Relaxed structures from a DFT study of the reaction SiMe3Cl → SiMe3* + Cl* (dissociative adsorption) on bare monoclinic HfO2(-111)

They can include metastable forms and reference structures, such as a clean host or a free molecule. Learned potentials proposed many of the starting structures, and made any amorphous part.

A slab (C3ClH9Hf36O72Si), relaxed in r2SCAN+rVV10 with the first 36 atoms held:
122
Lattice="11.8704 0 0 -4.9449 11.0328 0 0 0 27.5" pbc="T T F"
O 7.925 3.174 6
O 2.319 6.852 6
O -3.286 10.529 6
O 10.59 0.415 6.448
O 4.985 4.093 6.448
O -0.62 7.771 6.448
O 4.385 0.5 6.553
O -1.22 4.177 6.553
O 5.045 7.855 6.553
O 8.164 0.628 6.949
Hf 9.442 2.306 6.904
O 2.559 4.306 6.949
Hf 3.837 5.984 6.904
O -3.046 7.983 6.949
Hf -1.768 9.662 6.904
O 1.771 1.988 7.136
O 8.036 5.665 7.136
O 2.431 9.343 7.136
Hf 3.791 2.556 7.16
Hf -1.815 6.234 7.16
Hf 4.451 9.911 7.16
Hf 6.25 0.095 7.445
Hf 0.579 0.316 7.425
Hf 0.645 3.773 7.445
Hf 6.844 3.994 7.425
Hf 6.91 7.45 7.445
Hf 1.239 7.671 7.425
O 5.826 2.099 7.943
O 0.221 5.776 7.943
O 6.486 9.454 7.943
O -0.571 2.208 8.154
O 5.695 5.886 8.154
O 0.089 9.564 8.154
O 8.513 3.061 8.492
O 2.908 6.738 8.492
O -2.697 10.416 8.492
O 3.737 2.889 9.131
O -1.867 6.573 9.129
O 4.394 10.25 9.135
O 6.641 0.18 9.499
O 1.032 3.857 9.495
O 7.293 7.538 9.497
O 0.225 0.263 9.733
O 6.49 3.938 9.734
O 0.888 7.618 9.734
Hf 5.49 2.02 10.032
Hf -0.12 5.7 10.032
Hf 6.138 9.385 10.044
O 4.216 0.43 10.196
O -1.392 4.11 10.191
O 4.873 7.784 10.204
Hf -0.287 2.238 10.272
Hf 5.979 5.916 10.271
Hf 0.375 9.596 10.27
Hf 8.538 3.542 10.497
Hf 2.934 7.212 10.498
Hf -2.67 10.893 10.498
O 9.643 1.675 10.581
O 4.035 5.345 10.57
O -1.565 9.025 10.574
Hf 2.767 3.752 10.74
Hf -2.84 7.433 10.737
Hf 8.385 0.074 10.761
O 1.763 1.835 11.042
O 8.025 5.521 11.032
O 2.421 9.192 11.052
O 7.223 1.915 11.282
O 1.612 5.591 11.277
O -3.985 9.274 11.273
O 4.519 2.885 11.645
O -1.091 6.559 11.644
O 5.173 10.242 11.663
O -0.253 2.734 12.275
O 5.996 6.372 12.284
O 0.396 10.072 12.28
O 8.808 3.591 12.612
O 3.212 7.237 12.613
O -2.379 10.921 12.618
O 2.429 3.678 12.831
O -3.182 7.355 12.828
O 8.035 0.003 12.861
Hf 1.405 1.783 13.344
Hf 7.605 2.017 13.328
Hf 7.672 5.463 13.347
Hf 1.999 5.678 13.329
Hf 2.07 9.128 13.326
Hf -3.608 9.36 13.322
O 0.22 0.111 13.607
Hf 4.459 3.217 13.615
Hf -1.146 6.9 13.613
O 0.874 7.468 13.636
O 6.478 3.79 13.661
Hf 5.12 10.576 13.679
O 5.688 1.467 13.828
O 0.09 5.157 13.845
O 6.347 8.816 13.8
Hf -1.194 3.474 13.86
Hf 5.072 7.144 13.867
Hf -0.533 10.823 13.864
O 9.474 1.646 14.195
O 3.859 5.277 14.234
O -1.742 8.953 14.227
O 3.263 1.681 14.331
O -2.34 5.363 14.331
O 3.904 9.007 14.323
O 0.322 2.6 14.769
O 6.591 6.283 14.778
O 0.99 9.95 14.775
H 7.207 0.456 15.931
Cl 5.67 10.689 16.454
H 8.165 1.835 16.588
H 2.808 8.743 16.648
C 7.66 0.896 16.825
H 6.842 1.11 17.52
C 3.198 8.998 17.634
Si 3.881 10.719 17.61
H 3.953 8.266 17.926
H 2.372 8.942 18.349
H 9.876 1.238 19.22
C 9.416 0.251 19.278
H 5.205 10.591 19.693
H 8.574 0.307 19.973

A slab (C3ClH9Hf36O72Si), relaxed in r2SCAN+rVV10 with the first 36 atoms held:
122
Lattice="11.8704 0 0 -4.9449 11.0328 0 0 0 27.5" pbc="T T F"
O 7.925 3.174 6
O 2.319 6.852 6
O -3.286 10.529 6
O 10.59 0.415 6.448
O 4.985 4.093 6.448
O -0.62 7.771 6.448
O 4.385 0.5 6.553
O -1.22 4.177 6.553
O 5.045 7.855 6.553
O 8.164 0.628 6.949
Hf 9.442 2.306 6.904
O 2.559 4.306 6.949
Hf 3.837 5.984 6.904
O -3.046 7.983 6.949
Hf -1.768 9.662 6.904
O 1.771 1.988 7.136
O 8.036 5.665 7.136
O 2.431 9.343 7.136
Hf 3.791 2.556 7.16
Hf -1.815 6.234 7.16
Hf 4.451 9.911 7.16
Hf 6.25 0.095 7.445
Hf 0.579 0.316 7.425
Hf 0.645 3.773 7.445
Hf 6.844 3.994 7.425
Hf 6.91 7.45 7.445
Hf 1.239 7.671 7.425
O 5.826 2.099 7.943
O 0.221 5.776 7.943
O 6.486 9.454 7.943
O -0.571 2.208 8.154
O 5.695 5.886 8.154
O 0.089 9.564 8.154
O 8.513 3.061 8.492
O 2.908 6.738 8.492
O -2.697 10.416 8.492
O 3.738 2.892 9.13
O -1.867 6.575 9.129
O 4.397 10.253 9.135
O 6.642 0.181 9.499
O 1.032 3.858 9.495
O 7.294 7.539 9.497
O 0.225 0.264 9.734
O 6.491 3.939 9.734
O 0.887 7.619 9.734
Hf 5.49 2.02 10.031
Hf -0.12 5.7 10.031
Hf 6.138 9.385 10.045
O 4.214 0.431 10.189
O -1.393 4.11 10.186
O 4.871 7.785 10.195
Hf -0.287 2.24 10.273
Hf 5.978 5.918 10.269
Hf 0.377 9.598 10.271
Hf 8.539 3.541 10.496
Hf 2.933 7.215 10.499
Hf -2.67 10.894 10.499
O 9.645 1.675 10.585
O 4.037 5.345 10.573
O -1.563 9.026 10.579
Hf 2.768 3.754 10.738
Hf -2.839 7.436 10.737
Hf 8.386 0.072 10.761
O 1.761 1.839 11.043
O 8.026 5.521 11.035
O 2.422 9.193 11.05
O 7.224 1.917 11.28
O 1.611 5.591 11.276
O -3.986 9.274 11.276
O 4.516 2.879 11.645
O -1.094 6.556 11.644
O 5.172 10.233 11.665
O -0.253 2.748 12.275
O 6.004 6.396 12.277
O 0.406 10.094 12.275
O 8.816 3.593 12.613
O 3.218 7.232 12.609
O -2.375 10.926 12.618
O 2.432 3.683 12.831
O -3.181 7.361 12.83
O 8.04 0.008 12.858
Hf 1.407 1.786 13.338
Hf 7.606 2.019 13.326
Hf 7.68 5.463 13.333
Hf 2 5.681 13.328
Hf 2.068 9.14 13.338
Hf -3.605 9.365 13.324
O 0.217 0.117 13.572
Hf 4.461 3.222 13.613
O 6.477 3.8 13.633
Hf -1.142 6.906 13.611
O 0.876 7.473 13.619
Hf 5.121 10.58 13.681
O 5.695 1.481 13.847
O 6.355 8.824 13.843
Hf -1.193 3.478 13.865
O 0.093 5.162 13.857
Hf 5.067 7.145 13.858
Hf -0.527 10.832 13.864
O 9.464 1.651 14.212
O 3.864 5.282 14.234
O -1.728 8.959 14.214
O 3.264 1.685 14.329
O -2.341 5.371 14.331
O 3.913 9.004 14.306
O 0.321 2.595 14.768
O 6.597 6.277 14.771
O 0.986 9.953 14.772
H 7.705 7.978 15.95
Cl 5.587 10.879 16.451
H -3.403 9.477 16.595
H 5.28 6.955 16.749
H 4.023 8.227 16.692
C 7.838 8.615 16.829
C 4.864 7.828 17.263
Si 6.183 9.125 17.497
H -3.497 8.018 17.574
H 4.48 7.489 18.228
C 6.291 9.713 19.255
H 7.023 10.516 19.359
H 5.327 10.083 19.609
H 6.597 8.889 19.905

A slab (C3ClH9Hf36O72Si), relaxed in r2SCAN+rVV10 with the first 36 atoms held:
122
Lattice="11.8704 0 0 -4.9449 11.0328 0 0 0 27.5" pbc="T T F"
O 7.925 3.174 6
O 2.319 6.852 6
O -3.286 10.529 6
O 10.59 0.415 6.448
O 4.985 4.093 6.448
O -0.62 7.771 6.448
O 4.385 0.5 6.553
O -1.22 4.177 6.553
O 5.045 7.855 6.553
O 8.164 0.628 6.949
Hf 9.442 2.306 6.904
O 2.559 4.306 6.949
Hf 3.837 5.984 6.904
O -3.046 7.983 6.949
Hf -1.768 9.662 6.904
O 1.771 1.988 7.136
O 8.036 5.665 7.136
O 2.431 9.343 7.136
Hf 3.791 2.556 7.16
Hf -1.815 6.234 7.16
Hf 4.451 9.911 7.16
Hf 6.25 0.095 7.445
Hf 0.579 0.316 7.425
Hf 0.645 3.773 7.445
Hf 6.844 3.994 7.425
Hf 6.91 7.45 7.445
Hf 1.239 7.671 7.425
O 5.826 2.099 7.943
O 0.221 5.776 7.943
O 6.486 9.454 7.943
O -0.571 2.208 8.154
O 5.695 5.886 8.154
O 0.089 9.564 8.154
O 8.513 3.061 8.492
O 2.908 6.738 8.492
O -2.697 10.416 8.492
O 3.738 2.898 9.129
O -1.87 6.573 9.136
O 4.398 10.245 9.13
O 6.637 0.18 9.494
O 1.029 3.862 9.498
O 7.302 7.536 9.5
O 0.224 0.26 9.734
O 6.492 3.942 9.734
O 0.885 7.618 9.733
Hf 5.486 2.023 10.03
Hf -0.128 5.708 10.045
Hf 6.151 9.375 10.032
O 4.212 0.432 10.187
O -1.393 4.107 10.2
O 4.875 7.786 10.193
Hf -0.286 2.241 10.271
Hf 5.982 5.92 10.273
Hf 0.371 9.594 10.269
Hf 8.538 3.537 10.5
Hf 2.936 7.214 10.497
Hf -2.672 10.896 10.497
O 9.642 1.668 10.572
O 4.041 5.349 10.58
O -1.567 9.029 10.581
Hf 8.373 0.078 10.736
Hf 2.765 3.756 10.738
Hf -2.827 7.428 10.763
O 1.761 1.842 11.032
O 2.42 9.192 11.042
O 8.027 5.516 11.053
O 7.217 1.914 11.274
O 1.62 5.598 11.275
O -3.988 9.27 11.283
O 4.512 2.879 11.642
O 5.176 10.236 11.644
O -1.09 6.562 11.666
O -0.264 2.708 12.28
O 6.007 6.411 12.28
O 0.404 10.094 12.273
O 8.821 3.554 12.61
O 3.222 7.253 12.622
O -2.394 10.942 12.612
O 8.033 0.003 12.825
O 2.422 3.679 12.827
O -3.171 7.362 12.86
Hf 1.408 1.788 13.344
Hf 7.606 2.002 13.326
Hf 7.674 5.458 13.342
Hf 2 5.684 13.323
Hf 2.071 9.139 13.321
Hf -3.604 9.371 13.33
O 0.213 0.117 13.64
Hf 4.462 3.224 13.61
O 6.48 3.791 13.623
O 0.875 7.474 13.603
Hf 5.12 10.579 13.613
Hf -1.141 6.9 13.679
O 0.093 5.144 13.82
O 6.351 8.833 13.846
O 5.698 1.477 13.852
Hf -1.192 3.471 13.865
Hf 5.078 7.151 13.869
Hf -0.537 10.831 13.858
O 9.467 1.598 14.231
O 3.873 5.268 14.211
O -1.742 9.004 14.215
O 3.267 1.686 14.328
O -2.35 5.324 14.306
O 3.918 9.046 14.33
O 0.327 2.603 14.775
O 6.588 6.273 14.774
O 0.986 9.947 14.767
H 2.386 7.642 15.942
H 2.252 5.946 16.506
Cl -0.926 6.833 16.561
C 2.266 6.995 16.813
H 0.702 9.801 17.022
H 3.146 7.138 17.447
Si 0.726 7.471 17.734
C 0.575 9.295 17.981
H -0.393 9.56 18.409
H 1.356 9.642 18.664
H 0.574 5.427 19.121
C 0.535 6.502 19.307
H -0.413 6.729 19.797
H 1.342 6.757 19.999

A slab (C3ClH9Hf36O72Si), relaxed in r2SCAN+rVV10 with the first 36 atoms held:
122
Lattice="11.8704 0 0 -4.9449 11.0328 0 0 0 27.5" pbc="T T F"
O 7.924 3.174 6
O 2.319 6.852 6
O -3.286 10.529 6
O 10.59 0.416 6.448
O 4.985 4.093 6.448
O -0.62 7.771 6.448
O 4.385 0.5 6.553
O -1.22 4.177 6.553
O 5.045 7.855 6.553
O 8.164 0.628 6.949
Hf 9.442 2.306 6.904
O 2.559 4.306 6.949
Hf 3.837 5.984 6.904
O -3.046 7.983 6.949
Hf -1.768 9.662 6.904
O 1.771 1.988 7.136
O 8.036 5.665 7.136
O 2.431 9.343 7.136
Hf 3.79 2.556 7.16
Hf -1.815 6.234 7.16
Hf 4.451 9.911 7.16
Hf 6.25 0.095 7.445
Hf 0.579 0.316 7.425
Hf 0.645 3.773 7.445
Hf 6.844 3.994 7.425
Hf 6.91 7.45 7.445
Hf 1.239 7.671 7.425
O 5.826 2.098 7.943
O 0.221 5.776 7.943
O 6.486 9.454 7.943
O -0.571 2.208 8.154
O 5.695 5.886 8.154
O 0.09 9.564 8.154
O 8.513 3.06 8.492
O 2.908 6.738 8.492
O -2.697 10.416 8.492
O 3.737 2.889 9.131
O -1.867 6.573 9.129
O 4.395 10.25 9.136
O 6.641 0.18 9.5
O 1.032 3.858 9.495
O 7.293 7.539 9.497
O 0.225 0.263 9.733
O 6.49 3.938 9.734
O 0.888 7.618 9.734
Hf 5.49 2.02 10.032
Hf -0.12 5.7 10.032
Hf 6.138 9.385 10.045
O 4.215 0.43 10.198
O -1.392 4.11 10.191
O 4.873 7.784 10.204
Hf -0.287 2.238 10.272
Hf 5.978 5.917 10.271
Hf 0.375 9.596 10.271
Hf 8.538 3.542 10.496
Hf 2.934 7.211 10.499
Hf -2.671 10.893 10.499
O 9.643 1.675 10.581
O 4.034 5.345 10.569
O -1.565 9.024 10.573
Hf 2.767 3.752 10.74
Hf -2.841 7.433 10.738
Hf 8.385 0.074 10.762
O 1.763 1.836 11.042
O 8.025 5.521 11.032
O 2.421 9.192 11.053
O 7.223 1.915 11.283
O 1.612 5.591 11.277
O -3.986 9.274 11.274
O 4.519 2.886 11.645
O -1.091 6.559 11.644
O 5.173 10.241 11.663
O -0.253 2.735 12.274
O 5.997 6.372 12.284
O 0.395 10.069 12.281
O 8.807 3.592 12.612
O 3.212 7.236 12.613
O -2.379 10.921 12.619
O 2.428 3.678 12.831
O -3.182 7.355 12.828
O 8.034 0.002 12.862
Hf 1.405 1.783 13.345
Hf 7.605 2.018 13.327
Hf 7.672 5.462 13.347
Hf 1.999 5.678 13.329
Hf 2.07 9.128 13.328
Hf -3.608 9.36 13.323
O 0.219 0.111 13.608
Hf 4.458 3.217 13.615
Hf -1.146 6.9 13.613
O 0.874 7.468 13.637
O 6.478 3.788 13.663
Hf 5.12 10.576 13.679
O 5.686 1.466 13.822
O 0.09 5.157 13.844
O 6.347 8.816 13.802
Hf -1.193 3.475 13.859
Hf 5.072 7.144 13.867
Hf -0.533 10.824 13.864
O 9.477 1.646 14.19
O 3.859 5.276 14.234
O -1.743 8.953 14.227
O 3.262 1.682 14.332
O -2.34 5.363 14.331
O 3.904 9.007 14.324
O 0.321 2.601 14.769
O 6.591 6.283 14.778
O 0.989 9.951 14.776
H 7.211 0.492 15.895
Cl 5.654 10.698 16.458
H 8.152 1.878 16.567
H 2.751 8.79 16.663
C 7.649 0.937 16.795
H 6.816 1.145 17.475
C 3.153 9.05 17.644
Si 3.857 10.761 17.601
H 3.898 8.309 17.937
H 2.332 9.013 18.365
H 9.834 1.304 19.197
C 9.387 0.311 19.264
H 5.186 10.664 19.683
H 8.546 0.363 19.96

A slab (C3ClH9Hf36O72Si), relaxed in r2SCAN+rVV10 with the first 36 atoms held:
122
Lattice="11.8704 0 0 -4.9449 11.0328 0 0 0 27.5" pbc="T T F"
O 7.925 3.174 6
O 2.319 6.852 6
O -3.286 10.529 6
O 10.59 0.415 6.448
O 4.985 4.093 6.448
O -0.62 7.771 6.448
O 4.385 0.5 6.553
O -1.22 4.177 6.553
O 5.045 7.855 6.553
O 8.164 0.628 6.949
Hf 9.442 2.306 6.904
O 2.559 4.306 6.949
Hf 3.837 5.984 6.904
O -3.046 7.983 6.949
Hf -1.768 9.662 6.904
O 1.771 1.988 7.136
O 8.036 5.665 7.136
O 2.431 9.343 7.136
Hf 3.791 2.556 7.16
Hf -1.815 6.234 7.16
Hf 4.451 9.911 7.16
Hf 6.25 0.095 7.445
Hf 0.579 0.316 7.425
Hf 0.645 3.773 7.445
Hf 6.844 3.994 7.425
Hf 6.91 7.45 7.445
Hf 1.239 7.671 7.425
O 5.826 2.099 7.943
O 0.221 5.776 7.943
O 6.486 9.454 7.943
O -0.571 2.208 8.154
O 5.695 5.886 8.154
O 0.089 9.564 8.154
O 8.513 3.061 8.492
O 2.908 6.738 8.492
O -2.697 10.416 8.492
O 3.74 2.895 9.131
O -1.868 6.593 9.134
O 4.398 10.264 9.117
O 6.632 0.181 9.496
O 1.037 3.862 9.496
O 7.302 7.53 9.496
O 0.22 0.266 9.733
O 6.5 3.951 9.732
O 0.89 7.627 9.731
Hf 5.484 2.024 10.029
Hf -0.127 5.71 10.028
Hf 6.164 9.374 10.038
O 4.212 0.431 10.213
O -1.395 4.114 10.158
O 4.876 7.778 10.163
Hf -0.275 2.247 10.282
Hf 5.985 5.923 10.272
Hf 0.361 9.609 10.283
Hf 8.545 3.558 10.498
Hf 2.944 7.201 10.471
Hf -2.695 10.879 10.51
O 9.66 1.678 10.614
O 4.041 5.348 10.579
O -1.554 9.032 10.587
Hf 8.38 0.097 10.711
Hf 2.762 3.751 10.744
Hf -2.848 7.46 10.771
O 1.774 1.833 11.041
O 2.416 9.188 11.042
O 8.038 5.532 11.058
O 7.225 1.932 11.268
O 1.622 5.605 11.276
O -3.98 9.276 11.27
O 4.533 2.892 11.642
O -1.089 6.56 11.644
O 5.093 10.165 11.601
O -0.205 2.861 12.252
O 6.02 6.422 12.277
O 0.444 10.114 12.324
O 8.837 3.588 12.61
O 3.249 7.274 12.592
O -2.332 10.913 12.64
O 8.038 0.011 12.814
O 2.441 3.69 12.831
O -3.172 7.405 12.874
O 0.132 0.186 13.178
Hf 2.173 9.086 13.207
Hf 1.4 1.787 13.348
Hf 7.618 2.014 13.315
Hf 7.704 5.484 13.343
Hf 2.026 5.685 13.325
Hf -3.581 9.407 13.464
Hf 5.139 10.618 13.548
Hf 4.491 3.245 13.602
O 6.505 3.805 13.63
Hf -1.098 6.917 13.604
O 0.937 7.499 13.608
O 6.342 8.886 13.814
Hf -0.602 10.853 13.85
O 5.728 1.46 13.887
Hf -1.177 3.505 13.85
O 0.145 5.176 13.906
Hf 5.111 7.18 13.867
O -1.509 8.905 14.101
O 9.487 1.62 14.184
O 3.89 5.304 14.209
O 3.31 1.713 14.262
O -2.312 5.37 14.312
O 3.914 9.042 14.31
O 0.297 2.562 14.759
O 6.617 6.311 14.77
O 1.106 9.961 14.848
Cl -3.402 10.487 15.702
H 7.779 0.888 16.535
H 2.456 7.687 16.521
Si 1.367 9.91 16.492
H 3.792 10.434 16.587
H 0.706 7.532 16.745
H 4.603 0.645 16.903
C 2.875 10.907 16.943
C 1.582 8.131 17.007
H -1.048 10.07 17.09
C -0.148 10.662 17.271
H 2.955 11.002 18.029
H 1.732 8.044 18.086
H -0.027 10.747 18.354

A slab (C3ClH9Hf36O72Si), relaxed in r2SCAN+rVV10 with the first 36 atoms held:
122
Lattice="11.8704 0 0 -4.9449 11.0328 0 0 0 27.5" pbc="T T F"
O 7.925 3.174 6
O 2.319 6.852 6
O -3.286 10.529 6
O 10.59 0.415 6.448
O 4.985 4.093 6.448
O -0.62 7.771 6.448
O 4.385 0.5 6.553
O -1.22 4.177 6.553
O 5.045 7.855 6.553
O 8.164 0.628 6.949
Hf 9.442 2.306 6.904
O 2.559 4.306 6.949
Hf 3.837 5.984 6.904
O -3.046 7.983 6.949
Hf -1.768 9.662 6.904
O 1.771 1.988 7.136
O 8.036 5.665 7.136
O 2.431 9.343 7.136
Hf 3.791 2.556 7.16
Hf -1.815 6.234 7.16
Hf 4.451 9.911 7.16
Hf 6.25 0.095 7.445
Hf 0.579 0.316 7.425
Hf 0.645 3.773 7.445
Hf 6.844 3.994 7.425
Hf 6.91 7.45 7.445
Hf 1.239 7.671 7.425
O 5.826 2.099 7.943
O 0.221 5.776 7.943
O 6.486 9.454 7.943
O -0.571 2.208 8.154
O 5.695 5.886 8.154
O 0.089 9.564 8.154
O 8.513 3.061 8.492
O 2.908 6.738 8.492
O -2.697 10.416 8.492
O 3.74 2.895 9.13
O -1.868 6.592 9.134
O 4.397 10.262 9.118
O 6.633 0.18 9.496
O 1.036 3.863 9.495
O 7.303 7.53 9.497
O 0.219 0.265 9.733
O 6.5 3.95 9.732
O 0.89 7.628 9.731
Hf 5.485 2.024 10.03
Hf -0.128 5.711 10.028
Hf 6.163 9.374 10.039
O 4.211 0.431 10.214
O -1.395 4.113 10.161
O 4.876 7.778 10.165
Hf -0.276 2.247 10.28
Hf 5.985 5.922 10.272
Hf 0.361 9.609 10.284
Hf 8.545 3.556 10.499
Hf 2.944 7.203 10.471
Hf -2.696 10.879 10.509
O 9.659 1.677 10.611
O 4.04 5.348 10.578
O -1.555 9.032 10.587
Hf 8.38 0.095 10.714
Hf 2.763 3.752 10.74
Hf -2.848 7.459 10.773
O 1.772 1.834 11.038
O 2.416 9.188 11.046
O 8.038 5.53 11.059
O 7.225 1.93 11.268
O 1.621 5.606 11.273
O -3.98 9.276 11.273
O 4.533 2.894 11.639
O -1.088 6.56 11.646
O 5.098 10.169 11.605
O -0.211 2.852 12.255
O 6.019 6.418 12.277
O 0.447 10.118 12.322
O 8.838 3.584 12.613
O 3.247 7.273 12.592
O -2.338 10.919 12.637
O 8.037 0.009 12.816
O 2.439 3.69 12.825
O -3.177 7.399 12.876
O 0.135 0.18 13.205
Hf 2.169 9.086 13.215
Hf 1.398 1.789 13.343
Hf 7.617 2.012 13.317
Hf 7.704 5.482 13.346
Hf 2.027 5.683 13.32
Hf -3.58 9.404 13.465
Hf 4.49 3.246 13.6
O 6.505 3.802 13.634
Hf -1.098 6.913 13.608
O 0.939 7.494 13.612
Hf 5.137 10.613 13.555
O 6.344 8.881 13.82
Hf -0.607 10.862 13.841
O 5.725 1.457 13.878
Hf -1.178 3.503 13.855
O 0.145 5.171 13.901
Hf 5.111 7.178 13.866
O -1.509 8.906 14.072
O 9.478 1.613 14.2
O 3.888 5.301 14.207
O 3.305 1.719 14.257
O -2.312 5.366 14.315
O 3.914 9.04 14.306
O 0.297 2.56 14.76
O 6.615 6.306 14.771
O 1.082 9.942 14.857
Cl -3.355 10.449 15.722
H 0.793 7.329 16.497
Si 1.072 9.796 16.518
H -0.77 8.169 16.624
H 3.978 0.237 16.719
H 3.303 10.818 16.84
H 5.484 1.149 16.926
H 3.412 9.062 16.939
C 0.271 8.17 16.963
C 4.992 0.196 17.136
C 2.795 9.92 17.204
H 0.267 7.998 18.042
H 4.856 0.123 18.219
H 2.753 9.984 18.295

A slab (C3ClH9Hf36O72Si), relaxed in r2SCAN+rVV10 with the first 36 atoms held:
122
Lattice="11.8704 0 0 -4.9449 11.0328 0 0 0 27.5" pbc="T T F"
O 7.925 3.174 6
O 2.319 6.852 6
O -3.286 10.529 6
O 10.59 0.415 6.448
O 4.985 4.093 6.448
O -0.62 7.771 6.448
O 4.385 0.5 6.553
O -1.22 4.177 6.553
O 5.045 7.855 6.553
O 8.164 0.628 6.949
Hf 9.442 2.306 6.904
O 2.559 4.306 6.949
Hf 3.837 5.984 6.904
O -3.046 7.983 6.949
Hf -1.768 9.662 6.904
O 1.771 1.988 7.136
O 8.036 5.665 7.136
O 2.431 9.343 7.136
Hf 3.791 2.556 7.16
Hf -1.815 6.234 7.16
Hf 4.451 9.911 7.16
Hf 6.25 0.095 7.445
Hf 0.579 0.316 7.425
Hf 0.645 3.773 7.445
Hf 6.844 3.994 7.425
Hf 6.91 7.45 7.445
Hf 1.239 7.671 7.425
O 5.826 2.099 7.943
O 0.221 5.776 7.943
O 6.486 9.454 7.943
O -0.571 2.208 8.154
O 5.695 5.886 8.154
O 0.089 9.564 8.154
O 8.513 3.061 8.492
O 2.908 6.738 8.492
O -2.697 10.416 8.492
O 3.74 2.896 9.131
O -1.868 6.592 9.133
O 4.398 10.264 9.117
O 6.632 0.181 9.496
O 1.038 3.863 9.496
O 7.303 7.53 9.496
O 0.22 0.266 9.733
O 6.5 3.951 9.732
O 0.89 7.627 9.731
Hf 5.484 2.025 10.029
Hf -0.126 5.709 10.028
Hf 6.164 9.374 10.038
O 4.212 0.431 10.213
O -1.395 4.113 10.159
O 4.875 7.778 10.162
Hf -0.275 2.247 10.282
Hf 5.984 5.923 10.272
Hf 0.361 9.609 10.284
Hf 8.545 3.558 10.498
Hf 2.944 7.202 10.471
Hf -2.695 10.88 10.51
O 9.66 1.678 10.614
O 4.041 5.348 10.58
O -1.554 9.032 10.586
Hf 8.38 0.097 10.711
Hf 2.762 3.751 10.745
Hf -2.848 7.46 10.77
O 1.775 1.833 11.041
O 2.416 9.188 11.043
O 8.037 5.532 11.058
O 7.225 1.932 11.268
O 1.622 5.606 11.277
O -3.98 9.276 11.271
O 4.533 2.893 11.641
O -1.089 6.56 11.644
O 5.092 10.163 11.6
O -0.203 2.863 12.252
O 6.02 6.424 12.277
O 0.444 10.113 12.325
O 8.837 3.588 12.61
O 3.249 7.275 12.593
O -2.33 10.914 12.638
O 8.038 0.012 12.813
O 2.441 3.691 12.831
O -3.173 7.405 12.874
O 0.132 0.186 13.171
Hf 2.173 9.086 13.207
Hf 1.401 1.786 13.349
Hf 7.618 2.013 13.316
Hf 7.704 5.485 13.343
Hf 2.027 5.685 13.325
Hf -3.58 9.408 13.462
Hf 5.14 10.62 13.546
Hf 4.492 3.246 13.602
O 6.506 3.805 13.631
Hf -1.098 6.916 13.603
O 0.937 7.499 13.61
Hf -1.177 3.506 13.849
O 6.344 8.888 13.818
O 5.728 1.46 13.888
O 0.145 5.177 13.907
Hf 5.112 7.181 13.867
Hf -0.604 10.854 13.851
O -1.511 8.905 14.1
O 9.489 1.62 14.182
O 3.892 5.305 14.208
O 3.312 1.715 14.261
O -2.312 5.37 14.311
O 3.915 9.046 14.311
O 0.296 2.562 14.759
O 6.618 6.311 14.77
O 1.104 9.962 14.848
Cl -3.392 10.508 15.691
H 2.62 7.802 16.54
Si 1.379 9.939 16.49
H 3.762 10.651 16.52
H 7.629 1.022 16.555
H 0.881 7.523 16.734
C 7.767 0.001 16.922
H 4.497 0.56 16.892
C 1.708 8.18 17.012
H -1.031 9.945 17.132
C -0.172 10.604 17.279
H 7.879 0.066 18.008
H 1.844 8.102 18.094
H -0.033 10.728 18.356
